Relaxed point defects in Ba2ZnAlF9 (Pnma)

Each is one defect in a periodic cell, named by the atoms that it adds and removes. Nearby atoms may have rearranged, and its site needn't be the most stable one. Unless it was free, the lattice is the bulk crystal's, which may come from another functional.

One interstitial Cl atom (Al8Ba16ClF72Zn8, charge -1), loosely relaxed in r2SCAN:
105
Lattice="0 5.5431 -7.3654 0 -5.5431 -7.3654 -17.698 0 0" pbc="T T T"
F -9.848 0.071 -14.454
F -1.522 0.088 -14.119
F -5.917 -0.065 -13.188
Zn -1.609 -1.344 -12.775
F -17.132 -1.321 -12.701
F -14.903 -0.09 -12.628
Ba -8.172 1.406 -12.616
Al -15.581 -1.348 -11.587
F -10.247 0.002 -11.616
Ba -12.778 1.217 -11.465
F -3.662 1.266 -11.512
F -1.414 0.05 -11.331
F -16.463 0.038 -10.69
F -16.538 -2.516 -10.632
Ba -4.993 -1.233 -10.588
F -7.316 -2.75 -10.46
F -14.21 -1.138 -10.476
F -7.392 0.016 -10.538
F -16.42 3.019 -10.537
Al -2.261 1.39 -10.424
F -7.324 2.776 -10.421
F -3.034 -2.814 -9.457
Ba -9.425 -1.39 -9.538
F -2.972 2.725 -9.469
F -0.738 1.449 -9.358
F -2.914 0.143 -9.315
Zn -16.224 1.444 -9.279
Zn -15.835 -4.122 -9.178
F -14.27 1.476 -9.234
F -9.393 -4.158 -9.128
Zn -7.213 -4.189 -9.113
Zn -7.221 1.346 -9.073
F -9.466 1.37 -9.061
F -11.701 2.654 -9.119
Ba -0.7 -1.364 -8.965
F -11.703 0.076 -9.03
F -5.327 1.159 -9.003
F -11.616 -2.864 -8.898
Ba -0.704 4.222 -8.949
F -16.413 -2.642 -7.974
Al -11.021 1.401 -8.04
Al -10.834 -4.128 -7.925
F -16.365 0.062 -7.875
F -5.177 -1.545 -7.825
Ba -13.949 -1.126 -7.798
F -7.481 -0.263 -7.818
F -16.364 2.782 -7.831
F -5.203 3.914 -7.835
Ba -13.93 3.891 -7.748
Cl -14.044 -4.16 -7.563
F -7.342 -2.836 -7.632
F -7.477 2.724 -7.628
F -9.824 -2.726 -7.161
F -10.202 2.73 -7.083
F -10.177 0.172 -6.996
F -12.457 1.458 -6.983
Ba -3.821 -3.995 -6.896
Ba -3.812 1.538 -6.891
F -1.445 -2.716 -6.826
F -1.452 2.823 -6.828
Al -6.588 4.102 -6.75
Al -6.571 -1.43 -6.742
F -1.501 0.062 -6.747
F -11.642 -4.029 -6.389
Ba -17.032 -4.095 -5.84
F -5.913 -0.04 -5.828
Zn -10.399 -1.464 -5.709
F -8.102 -1.367 -5.691
F -12.299 -1.184 -5.732
Ba -17.133 1.43 -5.665
F -12.322 4.207 -5.683
Zn -10.401 4.229 -5.704
F -8.127 4.166 -5.696
F -5.924 -2.639 -5.586
F -5.952 2.876 -5.617
F -3.52 -1.527 -5.352
Zn -1.605 -1.366 -5.398
F -3.531 4.035 -5.373
F -17.059 -1.358 -5.289
F -14.848 -0.074 -5.332
Ba -8.183 1.384 -5.274
F -14.894 2.941 -5.306
F -14.813 -2.635 -5.07
F -10.241 -2.78 -4.266
F -10.167 -0.074 -4.271
Ba -12.502 1.225 -4.312
F -10.235 2.781 -4.326
Al -15.528 -1.279 -4.179
F -1.393 -2.933 -4.091
F -3.689 1.252 -4.146
F -1.471 2.622 -4.09
F -1.429 0.052 -3.975
F -16.441 0.02 -3.301
Ba -4.997 -1.254 -3.216
F -7.388 0.004 -3.2
F -14.159 -1.18 -3.055
Al -2.306 1.387 -3.039
F -14.403 1.75 -2.979
Ba -9.418 -1.408 -2.13
F -2.959 0.104 -1.963
F -0.84 1.446 -1.984
F -5.319 1.157 -1.662
F -11.61 0.102 -1.482
F -16.459 -0.027 -0.621
F -7.403 -0.276 -0.495

One interstitial Cl atom (Al8Ba16ClF72Zn8, charge +1), relaxed in r2SCAN:
105
Lattice="0 5.5431 -7.3654 0 -5.5431 -7.3654 -17.698 0 0" pbc="T T T"
F -10.229 0.121 -14.314
F -1.344 -0.057 -14.233
F -12.421 -1.23 -13.021
F -5.966 -0.164 -13.013
Zn -1.462 -1.41 -12.785
F -17.015 -1.424 -12.734
F -14.832 -0.127 -12.745
Ba -8.318 1.3 -12.583
Al -15.471 -1.384 -11.651
F -10.301 -0.077 -11.565
F -3.54 1.499 -11.627
F -1.351 0.099 -11.46
Ba -12.704 1.204 -11.491
F -16.359 -2.628 -10.657
Ba -5.014 -1.591 -10.711
F -16.386 -0.059 -10.748
F -16.285 2.911 -10.673
F -7.437 -2.82 -10.488
F -14.116 -1.247 -10.537
Al -2.189 1.393 -10.478
F -7.492 2.711 -10.491
F -7.343 -0.078 -10.428
Ba -9.52 -1.432 -9.46
F -2.944 0.101 -9.492
F -14.184 -3.977 -9.371
F -2.886 -2.915 -9.427
F -0.682 1.347 -9.387
F -14.175 1.53 -9.354
F -2.857 2.713 -9.445
Zn -16.076 1.348 -9.337
Zn -7.301 -4.188 -9.068
F -11.728 -2.913 -9.07
Zn -7.302 1.337 -9.069
F -11.724 2.63 -9.066
F -9.527 -4.217 -9.017
F -5.371 -4.064 -8.994
Ba -0.639 -1.401 -8.96
F -9.527 1.327 -9.018
F -5.379 1.58 -9.029
Ba -0.525 4.137 -9.021
F -11.781 0.04 -8.935
Al -11.095 -4.169 -7.966
F -5.447 -1.328 -7.992
F -16.226 -0.052 -7.966
Al -11.093 1.373 -7.964
F -16.309 -2.804 -7.914
F -16.263 2.73 -7.93
Ba -13.872 -1.56 -7.829
Ba -13.854 3.978 -7.819
F -5.248 4.185 -7.797
F -7.613 -2.658 -7.734
F -7.626 -0.1 -7.662
F -7.516 2.88 -7.73
Ba -3.775 -4.571 -6.971
F -10.223 -2.846 -7.037
Ba -3.744 1.774 -6.991
F -10.197 2.713 -7.048
F -12.475 -4.044 -6.868
F -10.249 0.143 -6.929
F -12.469 1.538 -6.865
F -1.341 2.781 -6.857
F -1.417 -2.815 -6.775
F -1.391 0.004 -6.789
Al -6.881 -1.411 -6.674
Cl -4.011 -1.374 -6.68
Al -6.691 4.131 -6.712
Ba -17.007 -4.213 -5.816
Ba -17 1.386 -5.807
F -6.139 -2.724 -5.724
F -12.416 -1.214 -5.681
F -5.974 2.811 -5.724
F -8.202 4.109 -5.658
Zn -10.532 -1.43 -5.609
F -8.358 -1.437 -5.638
F -6.156 -0.156 -5.648
Zn -10.528 4.119 -5.643
F -3.427 4.134 -5.504
F -16.899 -1.431 -5.41
Zn -1.184 -1.403 -5.435
F -14.791 -0.11 -5.386
F -14.727 -2.725 -5.274
F -14.779 2.83 -5.257
Ba -8.33 1.367 -5.218
F -3.161 -1.374 -5.106
Al -15.38 -1.388 -4.292
F -10.382 2.725 -4.262
F -10.392 -2.849 -4.249
F -10.313 -0.053 -4.18
F -3.539 1.399 -4.248
F -1.254 0.095 -4.059
Ba -12.696 1.226 -4.128
F -1.224 -2.874 -4.032
F -1.31 2.667 -4.046
F -16.316 -0.074 -3.388
Ba -5.145 -1.562 -3.153
F -14.029 -1.26 -3.181
F -7.397 -0.065 -3.064
Al -2.181 1.35 -3.102
Ba -9.525 -1.427 -2.093
F -2.899 0.024 -2.12
Zn -16.083 1.375 -1.971
F -0.67 1.354 -2.014
F -11.782 0.039 -1.57
F -16.179 -0.045 -0.614
F -7.508 -0.088 -0.289

One interstitial Cl atom (Al8Ba16ClF72Zn8, atomic moments summing to 0.9 μB), loosely relaxed in r2SCAN:
105
Lattice="0 5.5431 -7.3654 0 -5.5431 -7.3654 -17.698 0 0" pbc="T T T"
F -9.911 0.114 -14.394
F -1.497 0.074 -14.116
F -5.92 -0.065 -13.169
Zn -1.61 -1.351 -12.768
F -17.064 -1.333 -12.755
F -14.83 -0.105 -12.727
Ba -8.166 1.41 -12.605
Al -15.543 -1.326 -11.649
F -10.26 0.003 -11.588
F -3.625 1.227 -11.538
Ba -12.718 1.218 -11.391
F -1.369 0.026 -11.322
F -16.399 0.058 -10.758
F -16.519 -2.492 -10.676
Ba -5.002 -1.232 -10.584
F -16.403 3.007 -10.592
F -14.181 -1.182 -10.519
F -7.407 0.017 -10.524
F -7.313 -2.751 -10.439
Al -2.247 1.382 -10.442
F -7.336 2.785 -10.412
F -2.954 -2.816 -9.474
Ba -9.414 -1.397 -9.498
F -2.939 2.734 -9.502
F -0.712 1.446 -9.368
F -2.894 0.153 -9.314
Zn -16.233 1.455 -9.325
F -14.273 1.45 -9.221
F -9.395 -4.156 -9.089
Zn -7.186 -4.185 -9.089
F -9.483 1.376 -9.052
Zn -7.226 1.352 -9.066
F -11.715 2.646 -9.095
F -11.708 0.078 -8.992
F -5.323 1.169 -9.028
F -11.637 -2.884 -8.935
Ba -0.703 -1.319 -8.942
Ba -0.692 4.192 -8.939
F -16.354 -2.658 -7.973
Al -11.009 1.407 -8.006
Al -10.846 -4.127 -7.929
F -16.364 0.072 -7.919
F -16.335 2.788 -7.86
F -5.191 -1.553 -7.82
Ba -13.939 -1.043 -7.814
F -7.477 -0.242 -7.801
Ba -13.887 3.846 -7.774
F -5.207 3.932 -7.827
Cl -13.954 -4.129 -7.618
F -7.387 -2.812 -7.629
F -7.479 2.735 -7.622
F -9.922 -2.744 -7.105
F -10.197 2.747 -7.075
F -10.169 0.178 -6.973
Ba -3.854 -4.001 -6.888
F -12.447 1.47 -6.938
Ba -3.857 1.549 -6.896
F -1.433 -2.729 -6.844
F -1.446 2.82 -6.833
Al -6.587 -1.422 -6.73
F -1.518 0.054 -6.741
Al -6.595 4.108 -6.737
F -11.841 -4.042 -6.46
Ba -17.032 -4.113 -5.839
F -5.916 -0.046 -5.807
Zn -10.435 -1.421 -5.669
F -8.133 -1.36 -5.682
F -12.337 -1.136 -5.726
Ba -17.144 1.418 -5.733
F -12.318 4.249 -5.693
Zn -10.389 4.209 -5.668
F -8.139 4.169 -5.683
F -5.946 -2.638 -5.582
F -5.96 2.882 -5.603
F -17.038 -1.38 -5.354
Zn -1.613 -1.384 -5.401
F -14.844 -0.05 -5.353
F -3.518 3.995 -5.352
F -3.515 -1.577 -5.336
Ba -8.183 1.386 -5.257
F -14.788 -2.651 -5.152
F -14.837 2.869 -5.239
F -10.297 -2.785 -4.267
F -10.271 2.773 -4.296
Al -15.516 -1.304 -4.248
F -10.234 -0.038 -4.236
F -3.659 1.225 -4.154
Ba -12.581 1.273 -4.187
F -1.355 -2.964 -4.118
F -1.419 2.592 -4.114
F -1.397 0.029 -3.971
F -16.458 0.006 -3.394
Ba -5.007 -1.245 -3.207
F -7.392 0.014 -3.177
F -14.164 -1.191 -3.105
Al -2.276 1.378 -3.065
F -14.438 1.665 -2.547
Ba -9.417 -1.393 -2.116
Zn -16.279 1.471 -1.989
F -0.726 1.451 -2.02
F -2.884 0.133 -1.939
F -5.288 1.16 -1.669
F -11.633 0.097 -1.483
F -16.372 0.015 -0.664
F -7.42 -0.256 -0.467

One interstitial Ag atom (AgAl8Ba16F72Zn8, net moment 1 μB), relaxed in r2SCAN with the lattice free:
105
Lattice="0.0203 -5.5224 -7.3288 0.0253 -5.6708 7.4409 -17.7935 -16.7135 0.1696" pbc="T T T"
Ba -3.84 -9.264 -6.873
F -6.059 -11.16 -5.785
Ba -17.103 -20.868 -5.605
F -12.415 -17.774 -5.587
F -8.324 -12.427 -5.519
Zn -1.452 -7.009 -5.341
F -14.811 -19.394 -5.078
F -10.424 -13.862 -4.2
F -3.556 -9.963 -4.162
Al -15.543 -18.047 -4.144
F -1.3 -8.625 -4.115
F -10.322 -16.683 -4.05
Ba -12.763 -15.446 -4.02
F -1.291 -5.609 -3.919
F -16.415 -22.287 -3.201
F -16.382 -19.278 -3.075
F -14.167 -17.871 -3.035
Ba -5.143 -12.281 -3.042
F -7.516 -11.025 -3.017
Al -2.178 -9.829 -3.04
F -7.428 -13.888 -2.895
F -2.886 -8.444 -2.168
Ba -9.553 -18.114 -1.968
Ba -9.554 -12.489 -2.007
F -0.644 -9.756 -1.966
F -0.605 -4.184 -1.97
F -14.26 -20.658 -1.865
F -14.274 -15.031 -1.931
F -2.858 -11.049 -1.886
F -2.83 -5.442 -1.922
Zn -16.165 -20.891 -1.773
F -11.779 -19.644 -1.579
F -11.769 -14.02 -1.614
Zn -7.303 -9.668 -1.572
F -9.577 -15.317 -1.527
Zn -7.321 -15.348 -1.532
Ba -0.583 -7.009 -1.477
F -11.819 -16.617 -1.403
F -5.406 -9.966 -1.442
F -5.83 -7.054 -0.756
F -16.275 -16.718 -0.494
Al -11.127 -15.249 -0.475
F -16.238 -22.337 -0.43
Al -11.123 -20.861 -0.425
F -16.33 -25.14 -0.286
F -16.346 -19.538 -0.337
Ba -13.933 -18.31 -0.303
F -5.283 -12.607 -0.275
F -7.563 -11.304 -0.264
Ba -13.904 -23.884 -0.245
F -7.775 -16.843 -0.172
F -7.831 -8.327 -0.177
F -7.531 -13.894 -0.135
Ag -3.698 -6.957 0.173
F -10.246 -13.862 0.391
F -10.324 -19.451 0.451
F -1.378 -2.798 0.511
F -10.301 -16.44 0.63
F -12.512 -15.061 0.617
F -10.28 -10.853 0.551
Ba -3.748 -10.162 0.616
Al -6.909 -6.951 0.647
F -12.517 -20.716 0.664
F -1.325 -11.276 0.693
F -1.349 -8.516 0.657
F -1.272 -5.639 0.706
Al -6.735 -12.54 0.785
F -6.109 -8.197 1.643
Ba -17.098 -20.981 1.767
F -12.438 -17.859 1.813
Zn -10.543 -12.487 1.821
F -8.26 -12.502 1.826
F -6.02 -11.215 1.774
Zn -10.54 -18.081 1.898
F -6.022 -13.776 1.886
F -3.405 -12.664 2.031
Zn -1.675 -7.093 2.015
F -14.918 -16.876 2.123
F -14.87 -22.46 2.187
F -17.098 -18.196 2.188
F -17.033 -23.801 2.255
F -14.838 -19.466 2.309
Ba -8.307 -15.31 2.301
Ba -8.33 -9.711 2.258
F -3.457 -7.464 2.662
F -10.417 -13.935 3.163
Al -15.554 -18.122 3.25
F -3.519 -10.114 3.32
F -10.334 -16.75 3.352
Ba -12.771 -15.526 3.364
F -1.233 -8.698 3.369
F -1.323 -5.681 3.443
F -16.407 -22.356 4.191
Ba -5.021 -12.341 4.201
F -16.421 -19.348 4.299
F -7.489 -11.149 4.349
F -14.177 -17.954 4.35
Al -2.126 -9.884 4.407
F -7.421 -13.961 4.469
F -2.836 -8.548 5.378
Zn -16.149 -20.948 5.6
Ba -0.537 -7.061 5.808
F -9.604 -15.403 5.855
F -5.417 -9.948 5.872
F -11.824 -16.72 5.988

One Zn vacancy (Al8Ba16F72Zn7, net moment 1.9 μB), relaxed in r2SCAN:
103
Lattice="0 5.5431 -7.3654 0 -5.5431 -7.3654 -17.698 0 -14.7309" pbc="T T T"
F -16.363 -0.157 -25.481
F -11.781 0.044 -23.663
F -14.426 1.015 -23.35
F -16.019 0.021 -22.693
F -16.326 -2.795 -22.61
Ba -13.86 -1.577 -22.538
F -16.255 2.965 -22.477
F -10.183 0.168 -21.697
F -12.386 1.557 -21.544
Ba -16.993 1.376 -20.605
Zn -10.444 -1.4 -20.387
F -12.337 -1.19 -20.437
Ba -17.07 -4.158 -20.345
F -17.02 -1.381 -20.121
F -14.796 -0.125 -20.082
F -17.043 4.075 -20.082
F -14.755 -2.707 -20.028
F -14.754 2.832 -19.989
F -10.364 -2.82 -19.035
Al -15.469 -1.394 -19.007
F -10.255 -0.04 -18.955
F -10.345 2.734 -19.047
Al -15.476 4.16 -19.015
Ba -12.748 -4.388 -18.882
Ba -12.709 1.185 -18.845
F -16.319 -0.025 -18.096
F -16.32 -2.59 -18.045
F -16.295 2.836 -18.006
F -14.045 4.266 -17.959
F -14.056 -1.313 -17.915
F -7.378 -0.038 -17.817
Ba -9.489 -1.416 -16.86
Ba -9.476 4.131 -16.857
F -2.854 0.072 -16.833
Zn -16.156 1.386 -16.662
F -14.237 1.488 -16.675
F -11.833 -2.959 -16.467
Zn -7.24 1.368 -16.457
F -11.725 2.63 -16.452
F -9.556 -4.181 -16.432
F -9.518 1.35 -16.422
F -5.329 1.544 -16.421
F -11.755 0.047 -16.302
Al -11.077 -4.151 -15.349
F -16.208 0.009 -15.334
Al -11.052 1.391 -15.349
F -5.279 -1.234 -15.241
F -7.521 -2.62 -15.142
Ba -13.899 -1.568 -15.148
F -7.505 2.914 -15.145
F -7.53 -0.04 -15.042
F -10.199 -2.767 -14.493
F -10.172 2.745 -14.454
F -10.175 0.162 -14.326
Ba -3.793 1.181 -14.317
F -1.347 -0.063 -14.209
F -12.405 1.528 -14.213
Al -6.644 -1.375 -14.125
Al -6.645 4.166 -14.128
F -5.946 -2.712 -13.159
F -5.945 2.843 -13.153
F -8.191 -1.417 -13.059
F -12.354 -1.148 -13.069
F -8.195 4.123 -13.063
Zn -10.457 -1.394 -13.028
F -5.987 -0.119 -13.034
Zn -1.562 -1.414 -12.807
F -3.481 -1.251 -12.774
F -14.837 -0.131 -12.781
Ba -8.237 -4.175 -12.631
Ba -8.23 1.362 -12.622
F -10.282 -0.035 -11.586
F -3.665 1.532 -11.585
F -3.555 -4.004 -11.53
F -1.431 0.143 -11.483
F -1.296 -2.802 -11.375
F -1.397 2.728 -11.395
Ba -4.979 -1.595 -10.617
Ba -5.009 4.016 -10.621
F -7.441 -2.815 -10.518
F -7.455 2.734 -10.517
Al -2.158 -4.14 -10.435
F -7.373 -0.037 -10.447
Al -2.317 1.4 -10.446
F -3.041 0.048 -9.511
F -0.602 -4.191 -9.401
F -0.89 1.351 -9.363
F -2.973 2.703 -9.398
F -2.792 -2.872 -9.343
Zn -7.253 1.372 -9.092
Ba -0.503 -1.253 -9.047
F -5.365 1.579 -9.003
Ba -0.525 3.998 -9.022
F -5.281 -1.245 -7.877
F -7.543 -0.048 -7.682
F -1.367 -0.04 -6.867
Ba -3.823 1.213 -6.932
F -1.469 -2.796 -6.751
F -1.49 2.711 -6.775
F -5.997 -0.108 -5.675
Zn -1.568 -1.376 -5.438
F -3.48 -1.169 -5.38
F -1.32 0.158 -4.129
